Relaxed surfaces of CuAgSiTe3 (Cc)

Miller indices refer to the conventional cell with roughly a = 7.4 Å, b = 13.1 Å, c = 7.3 Å, beta = 107.6°. A slab's termination, or an adsorbate's site, needn't be the most stable one. Unless it was free, the lattice is the bulk crystal's, which may come from another functional.

A (110) slab (8 Ag, 8 Cu, 8 Si and 24 Te atoms), relaxed in r2SCAN with the first 18 atoms held:
48
Lattice="7.5097 0 0 2.0324 14.4539 0 0 0 26.8118" pbc="T T F"
Si 3.827 1.503 11.205
Si 4.843 8.73 11.205
Te 4.927 6.211 11.976
Te 5.944 13.438 11.976
Cu 2.55 5.241 12.254
Cu 3.566 12.468 12.254
Te 2.77 2.83 13.07
Te 3.786 10.057 13.07
Ag 7.675 1.971 13.406
Ag 8.691 9.198 13.406
Te 1.3 6.516 14.104
Te 2.317 13.743 14.104
Ag 6.158 5.869 14.506
Ag 7.175 13.096 14.506
Te 6.1 3.212 15.301
Te 7.116 10.439 15.301
Cu 3.647 2.458 15.462
Cu 4.663 9.685 15.462
Te 5.463 5.114 7.727
Te 6.608 11.774 7.763
Ag 5.383 14.045 8.072
Ag 3.039 4.518 8.651
Ag 4.049 11.441 8.778
Te 3.68 8.724 9.008
Te 2.429 1.803 9.104
Cu 0.262 0.936 10.019
Si 6.195 4.98 10.023
Cu 1.441 8.157 9.96
Te 2.184 12.914 10.13
Te 1.12 5.691 10.164
Si 7.298 12.06 10.155
Te 6.189 2.512 11.039
Te 7.29 9.623 11.069
Te 3.676 0.069 16.404
Si 2.325 6.339 16.384
Te 4.674 7.306 16.39
Si 3.3 13.711 16.388
Te 3.314 11.168 17.014
Te 2.404 3.899 17.236
Si 7.402 3.141 17.433
Si 8.407 10.189 17.435
Cu 6.405 6.357 17.949
Cu 7.383 13.588 18.039
Te 7.527 0.588 18.195
Te 8.56 7.706 18.217
Ag 5.307 11.562 18.697
Te 6.342 4.255 19.323
Te 7.798 11.515 19.499

A (010) slab (4 Ag, 4 Cu, 4 Si and 12 Te atoms), relaxed in r2SCAN:
24
Lattice="7.2981 0 0 -2.0913 7.0472 0 0 0 25.3431" pbc="T T F"
Te 1.514 6.898 6.968
Te -0.837 3.595 7.149
Si -0.574 5.939 7.803
Ag 4.132 2.353 7.981
Te 7.149 0.086 9.175
Cu 2.621 6.259 9.214
Cu 0.103 2.644 9.379
Te 2.439 3.701 9.664
Te 3.716 0.153 11.413
Te 6.108 3.483 11.515
Ag -0.994 6.308 11.539
Si 3.603 2.642 11.63
Si -0.046 2.642 13.713
Te 2.459 3.483 13.828
Ag 2.655 6.308 13.805
Te 0.067 0.153 13.93
Te 6.088 3.701 15.679
Cu 3.752 2.644 15.964
Cu -1.028 6.259 16.129
Te 3.5 0.086 16.168
Ag 0.483 2.353 17.362
Si 3.075 5.939 17.54
Te 2.812 3.595 18.194
Te 5.163 6.898 18.375

A (110) slab (4 Ag, 4 Cu, 4 Si and 12 Te atoms), relaxed in r2SCAN with the first 8 atoms held:
24
Lattice="7.2981 0 0 -1.0457 7.4365 0 0 0 26.1133" pbc="T T F"
Te 0.462 4.015 11.277
Cu 1.753 1.795 11.555
Te 4.11 2.349 12.371
Ag 4.278 7.325 12.707
Te 0.664 0.38 13.406
Ag 0.629 5.281 13.807
Te 3.268 5.593 14.602
Cu 4.356 3.269 14.763
Te 1.492 4.59 7.138
Ag 2.737 2.421 8.147
Te 5.465 2.36 8.326
Cu 6.347 0.229 9.306
Si 1.561 5.465 9.366
Te 1.538 0.328 9.467
Te 4.018 5.809 10.34
Si 5.309 3.549 10.479
Si 0.575 1.346 15.67
Te 6.719 3.613 15.748
Te 3.077 1.731 16.343
Si 3.289 6.876 16.744
Cu 0.115 5.374 17.394
Te 5.721 7.364 17.565
Ag 2.324 3.644 18.005
Te 2.095 6.118 18.847

A (111) slab (6 Ag, 6 Cu, 6 Si and 18 Te atoms), relaxed in r2SCAN with the first 14 atoms held:
36
Lattice="7.5097 0 0 -2.8957 10.7951 0 0 0 26.5744" pbc="T T F"
Te -2.582 10.678 11.065
Te 2.502 5.255 11.355
Cu 2.55 10.045 11.85
Cu 0.049 4.73 11.92
Te -1.212 6.918 12.459
Te 4.196 1.357 12.631
Si 3.827 6.383 13.141
Ag 1.544 1.058 13.331
Te 2.77 8.541 13.903
Te 0.093 3.302 14.038
Si 5.227 2.61 14.524
Ag 0.165 8.031 14.672
Te 3.911 4.765 15.22
Te -1.41 10.136 15.509
Te 6.294 0.476 7.188
Te 2.404 2.254 8.01
Te 5.32 7.686 8.221
Cu 4.161 0.57 8.485
Cu -1.314 5.486 8.759
Si 0.211 1.467 8.895
Ag 3.013 7.252 9.573
Te 1.141 9.257 9.868
Te 6.509 3.438 10.007
Ag 3.76 2.906 10.299
Si -1.246 8.585 10.362
Cu 1.526 3.956 16.091
Cu 3.693 9.212 16.297
Te 5.277 0.904 16.449
Ag 5.405 6.637 16.678
Te 0.605 6.24 16.92
Si 2.832 0.503 17.324
Ag -0.335 2.429 17.53
Si 1.935 8.221 17.674
Te 2.182 2.717 18.293
Te 4.201 8.146 18.621
Te 0.525 9.709 19.174

A (001) slab (4 Ag, 4 Cu, 4 Si and 12 Te atoms), relaxed in r2SCAN with the first 12 atoms held:
24
Lattice="7.351 0 0 3.6755 6.5488 0 0 0 25.9027" pbc="T T F"
Te 7.835 1.077 10.698
Te 4.326 3.487 10.747
Te 7.923 5.286 10.936
Si 10.33 5.455 11.565
Ag 3.147 1.161 11.663
Cu 6.693 3.164 11.706
Te 6.964 3.062 14.245
Te 3.121 5.472 14.196
Te 3.209 1.263 14.434
Si 5.617 1.094 15.063
Cu 1.98 3.385 15.204
Ag 5.784 5.388 15.161
Te 5.121 5.474 7.18
Te 5.333 1.241 7.295
Te 9.015 3.043 7.28
Si 7.723 1.028 8.068
Ag 7.755 5.428 8.101
Cu 4.081 3.317 8.169
Te 5.771 1.011 17.638
Te 2.262 3.536 17.731
Cu 4.714 3.254 17.999
Te 6.045 5.332 18.019
Ag 1.11 1.138 18.06
Si 8.433 5.49 18.934
